Relaxed structures from a DFT study of CH3NC(CH3)(O)NCH3 adsorbed on Ru(10-11)

They can include metastable forms and reference structures, such as a clean host or a free molecule. Learned potentials proposed many of the starting structures, and made any amorphous part.

A slab (C4H9N2ORu56), relaxed in rev-vdW-DF2 with the first 28 atoms held:
72
Lattice="9.7555 0 0 -4.8777 9.4871 0 0 0 25" pbc="T T F"
Ru 3.493 0 6
Ru 8.371 1.355 6
Ru 3.493 2.711 6
Ru -1.385 4.066 6
Ru 3.493 5.421 6
Ru -1.385 6.777 6
Ru 3.493 8.132 6
Ru 0.866 0 6.343
Ru 5.743 1.355 6.343
Ru 0.866 2.711 6.343
Ru 5.744 4.066 6.343
Ru 0.866 5.421 6.343
Ru 5.744 6.777 6.343
Ru 0.866 8.132 6.343
Ru 7.241 0 8.058
Ru 2.363 1.355 8.058
Ru 7.241 2.711 8.058
Ru 2.363 4.066 8.058
Ru -2.515 5.421 8.058
Ru 2.363 6.777 8.058
Ru -2.515 8.132 8.058
Ru 4.614 0 8.401
Ru -0.264 1.355 8.401
Ru 4.614 2.711 8.401
Ru -0.264 4.066 8.401
Ru 4.614 5.421 8.401
Ru -0.264 6.777 8.401
Ru 4.614 8.132 8.401
Ru 1.221 0.013 10.149
Ru 6.119 1.363 10.149
Ru 6.117 4.077 10.139
Ru 1.225 5.418 10.149
Ru 6.098 6.774 10.146
Ru 1.223 8.149 10.15
Ru 1.214 2.718 10.154
Ru 8.358 0.003 10.477
Ru 3.473 1.355 10.473
Ru 8.347 2.717 10.485
Ru 3.477 4.08 10.469
Ru -1.39 5.428 10.481
Ru 3.458 6.784 10.479
Ru -1.416 8.136 10.476
Ru 5.005 0 12.144
Ru 4.978 2.725 12.111
Ru 5.01 5.429 12.146
Ru 0.139 6.794 12.124
Ru 5.009 8.131 12.129
Ru 0.171 1.371 12.178
Ru 0.124 4.066 12.192
Ru 2.383 2.725 12.426
Ru 2.371 5.427 12.422
Ru -2.554 6.792 12.411
Ru 2.333 8.13 12.416
Ru -2.516 9.482 12.419
Ru 7.157 1.313 12.594
Ru 7.188 4.117 12.635
O 8.819 1.523 13.904
N -0.918 3.953 13.989
N 6.907 2.7 14.163
H -0.53 5.967 14.441
C 8.336 2.671 14.588
H 4.875 2.703 14.703
C -0.73 5.026 14.978
C 5.863 2.693 15.192
H 0.137 4.815 15.627
H -1.631 5.176 15.599
H 5.929 1.784 15.814
H 5.935 3.588 15.833
C -1.117 2.462 16.059
H -0.026 2.454 16.189
H 8.252 1.478 16.354
H -1.554 3.232 16.706

A slab (C4H9N2ORu56), relaxed in rev-vdW-DF2 with the first 28 atoms held:
72
Lattice="9.7555 0 0 -4.8777 9.4871 0 0 0 25" pbc="T T F"
Ru 3.493 0 6
Ru 8.371 1.355 6
Ru 3.493 2.711 6
Ru -1.385 4.066 6
Ru 3.493 5.421 6
Ru -1.385 6.777 6
Ru 3.493 8.132 6
Ru 0.866 0 6.343
Ru 5.743 1.355 6.343
Ru 0.866 2.711 6.343
Ru 5.744 4.066 6.343
Ru 0.866 5.421 6.343
Ru 5.744 6.777 6.343
Ru 0.866 8.132 6.343
Ru 7.241 0 8.058
Ru 2.363 1.355 8.058
Ru 7.241 2.711 8.058
Ru 2.363 4.066 8.058
Ru -2.515 5.421 8.058
Ru 2.363 6.777 8.058
Ru -2.515 8.132 8.058
Ru 4.614 0 8.401
Ru -0.264 1.355 8.401
Ru 4.614 2.711 8.401
Ru -0.264 4.066 8.401
Ru 4.614 5.421 8.401
Ru -0.264 6.777 8.401
Ru 4.614 8.132 8.401
Ru 1.214 0.009 10.145
Ru 6.099 1.379 10.149
Ru 1.238 2.724 10.148
Ru 6.114 4.072 10.145
Ru 6.101 6.781 10.148
Ru 1.222 8.134 10.147
Ru 1.211 5.434 10.16
Ru 8.339 0.001 10.479
Ru 3.47 1.359 10.476
Ru 8.359 2.711 10.47
Ru 3.48 4.077 10.482
Ru -1.406 5.427 10.494
Ru 3.458 6.782 10.473
Ru -1.375 8.117 10.495
Ru 5.006 0.026 12.139
Ru 0.151 1.349 12.114
Ru 4.995 5.421 12.129
Ru 4.996 8.149 12.13
Ru 5.047 2.74 12.152
Ru 0.126 4.033 12.152
Ru 0.103 6.757 12.215
Ru 2.346 0.005 12.409
Ru 7.209 1.359 12.414
Ru 2.399 2.699 12.428
Ru 2.385 5.412 12.438
Ru 2.357 8.148 12.418
Ru -2.563 6.867 12.472
Ru 7.252 4.088 12.675
N -0.818 4.007 13.982
N -2.422 5.648 14.129
O -0.1 6.286 14.165
H -0.605 1.941 14.339
C -1.006 5.377 14.635
H 5.306 5.858 14.653
C -0.65 2.886 14.913
C 6.277 5.714 15.153
H 0.294 2.982 15.477
H 8.261 2.804 15.618
H 6.22 4.784 15.744
H -3.314 6.569 15.829
C -0.868 5.393 16.156
H 0.172 5.144 16.406
H -1.059 6.418 16.5
H -1.54 4.705 16.681

A slab (C4H9N2ORu56), relaxed in rev-vdW-DF2 with the first 28 atoms held:
72
Lattice="9.7555 0 0 -4.8777 9.4871 0 0 0 25" pbc="T T F"
Ru 3.493 0 6
Ru 8.371 1.355 6
Ru 3.493 2.711 6
Ru -1.385 4.066 6
Ru 3.493 5.421 6
Ru -1.385 6.777 6
Ru 3.493 8.132 6
Ru 0.866 0 6.343
Ru 5.743 1.355 6.343
Ru 0.866 2.711 6.343
Ru 5.744 4.066 6.343
Ru 0.866 5.421 6.343
Ru 5.744 6.777 6.343
Ru 0.866 8.132 6.343
Ru 7.241 0 8.058
Ru 2.363 1.355 8.058
Ru 7.241 2.711 8.058
Ru 2.363 4.066 8.058
Ru -2.515 5.421 8.058
Ru 2.363 6.777 8.058
Ru -2.515 8.132 8.058
Ru 4.614 0 8.401
Ru -0.264 1.355 8.401
Ru 4.614 2.711 8.401
Ru -0.264 4.066 8.401
Ru 4.614 5.421 8.401
Ru -0.264 6.777 8.401
Ru 4.614 8.132 8.401
Ru 1.216 0.018 10.147
Ru 1.23 2.721 10.13
Ru 1.233 5.426 10.132
Ru 1.215 8.129 10.144
Ru 6.098 1.376 10.151
Ru 6.099 4.073 10.156
Ru 6.099 6.77 10.151
Ru 8.335 0.006 10.476
Ru 3.474 1.366 10.488
Ru 8.354 2.713 10.479
Ru 3.471 4.069 10.486
Ru -1.402 5.43 10.478
Ru 3.479 6.776 10.491
Ru -1.424 8.137 10.474
Ru 0.134 1.359 12.14
Ru 0.132 4.074 12.117
Ru 0.134 6.786 12.14
Ru 5.019 8.148 12.123
Ru 0.144 9.484 12.122
Ru 5.007 2.737 12.191
Ru 5.008 5.405 12.191
Ru 7.246 1.361 12.422
Ru 7.267 4.069 12.433
Ru -2.508 6.783 12.421
Ru 2.326 8.147 12.405
Ru -2.549 9.483 12.406
Ru 2.328 2.65 12.611
Ru 2.33 5.498 12.617
N 3.954 2.826 13.997
N 3.958 5.312 13.999
O 2.029 4.072 14.155
H 4.562 0.847 14.374
H 4.562 7.292 14.377
C 3.411 4.069 14.621
C 4.231 1.731 14.944
C 4.234 6.407 14.947
H 3.337 1.438 15.519
H 3.341 6.696 15.525
H 5.047 2.007 15.633
H 5.053 6.132 15.633
C 3.4 4.068 16.138
H 2.862 3.184 16.498
H 2.857 4.949 16.498
H 4.415 4.071 16.559

A slab (C4H9N2ORu56), relaxed in rev-vdW-DF2 with the first 28 atoms held:
72
Lattice="9.7555 0 0 -4.8777 9.4871 0 0 0 25" pbc="T T F"
Ru 3.493 0 6
Ru 8.371 1.355 6
Ru 3.493 2.711 6
Ru -1.385 4.066 6
Ru 3.493 5.421 6
Ru -1.385 6.777 6
Ru 3.493 8.132 6
Ru 0.866 0 6.343
Ru 5.743 1.355 6.343
Ru 0.866 2.711 6.343
Ru 5.744 4.066 6.343
Ru 0.866 5.421 6.343
Ru 5.744 6.777 6.343
Ru 0.866 8.132 6.343
Ru 7.241 0 8.058
Ru 2.363 1.355 8.058
Ru 7.241 2.711 8.058
Ru 2.363 4.066 8.058
Ru -2.515 5.421 8.058
Ru 2.363 6.777 8.058
Ru -2.515 8.132 8.058
Ru 4.614 0 8.401
Ru -0.264 1.355 8.401
Ru 4.614 2.711 8.401
Ru -0.264 4.066 8.401
Ru 4.614 5.421 8.401
Ru -0.264 6.777 8.401
Ru 4.614 8.132 8.401
Ru 6.103 1.366 10.139
Ru 6.098 4.073 10.149
Ru 1.212 8.141 10.145
Ru 1.236 0.005 10.165
Ru 1.244 2.721 10.174
Ru 1.214 5.426 10.152
Ru 6.091 6.788 10.155
Ru 8.364 0.009 10.475
Ru 3.479 1.344 10.469
Ru -1.361 2.728 10.489
Ru 3.473 4.079 10.471
Ru -1.381 5.413 10.505
Ru 3.468 6.771 10.488
Ru -1.409 8.135 10.486
Ru 0.081 1.333 12.108
Ru 5.01 2.722 12.125
Ru 5.019 5.415 12.143
Ru 0.107 6.815 12.144
Ru 5.015 8.126 12.144
Ru 0.136 9.481 12.135
Ru 0.139 4.045 12.233
Ru 7.199 1.375 12.404
Ru 7.211 4.074 12.419
Ru 2.373 5.498 12.409
Ru -2.541 6.79 12.43
Ru 2.339 8.155 12.407
Ru 2.362 0 12.508
Ru 2.409 2.785 12.552
O -0.028 1.309 14.098
N 2.341 1.379 14.116
N 1.123 3.39 14.055
H 1.708 5.4 14.478
H 4.35 0.962 14.578
C 1.017 1.968 14.656
C 1.541 4.428 15.005
C 3.434 1.283 15.097
H 2.469 4.173 15.54
H 3.646 2.254 15.579
H 0.737 4.636 15.732
H 3.192 0.538 15.873
C 0.854 1.919 16.169
H -0.107 2.39 16.421
H 0.804 0.863 16.468
H 1.656 2.413 16.729

A slab (C4H9N2ORu56), relaxed in rev-vdW-DF2 with the first 28 atoms held:
72
Lattice="9.7555 0 0 -4.8777 9.4871 0 0 0 25" pbc="T T F"
Ru 3.493 0 6
Ru 8.371 1.355 6
Ru 3.493 2.711 6
Ru -1.385 4.066 6
Ru 3.493 5.421 6
Ru -1.385 6.777 6
Ru 3.493 8.132 6
Ru 0.866 0 6.343
Ru 5.743 1.355 6.343
Ru 0.866 2.711 6.343
Ru 5.744 4.066 6.343
Ru 0.866 5.421 6.343
Ru 5.744 6.777 6.343
Ru 0.866 8.132 6.343
Ru 7.241 0 8.058
Ru 2.363 1.355 8.058
Ru 7.241 2.711 8.058
Ru 2.363 4.066 8.058
Ru -2.515 5.421 8.058
Ru 2.363 6.777 8.058
Ru -2.515 8.132 8.058
Ru 4.614 0 8.401
Ru -0.264 1.355 8.401
Ru 4.614 2.711 8.401
Ru -0.264 4.066 8.401
Ru 4.614 5.421 8.401
Ru -0.264 6.777 8.401
Ru 4.614 8.132 8.401
Ru 1.215 0.021 10.145
Ru 6.107 1.371 10.149
Ru 1.232 2.718 10.142
Ru 6.098 6.774 10.137
Ru 1.209 8.139 10.141
Ru 6.09 4.078 10.161
Ru 1.23 5.424 10.155
Ru 8.343 0.002 10.474
Ru 3.468 1.362 10.485
Ru 8.357 2.718 10.487
Ru 3.485 4.071 10.491
Ru -1.42 5.425 10.477
Ru 3.497 6.757 10.504
Ru -1.417 8.134 10.482
Ru 0.159 1.372 12.147
Ru 0.139 4.059 12.132
Ru 0.115 6.795 12.127
Ru 5.011 8.154 12.139
Ru 0.151 9.483 12.117
Ru 4.992 2.679 12.157
Ru 4.994 5.4 12.253
Ru 2.328 0 12.41
Ru 7.27 1.338 12.424
Ru 7.287 4.045 12.445
Ru -2.522 6.801 12.41
Ru 2.344 8.139 12.403
Ru 2.315 5.547 12.47
Ru 2.368 2.662 12.661
N 4.056 2.615 14.001
O 2.546 4.309 14.041
N 4.815 4.936 14.227
H 4.359 0.564 14.369
H 6.769 4.037 14.487
C 3.816 3.979 14.63
C 4.289 1.51 14.937
C 6.072 4.851 14.919
H 6.613 5.809 14.859
H 5.243 1.644 15.476
H 3.466 1.403 15.663
H 5.98 4.572 15.982
C 3.563 3.952 16.138
H 2.647 3.381 16.336
H 3.404 4.988 16.465
H 4.384 3.512 16.715
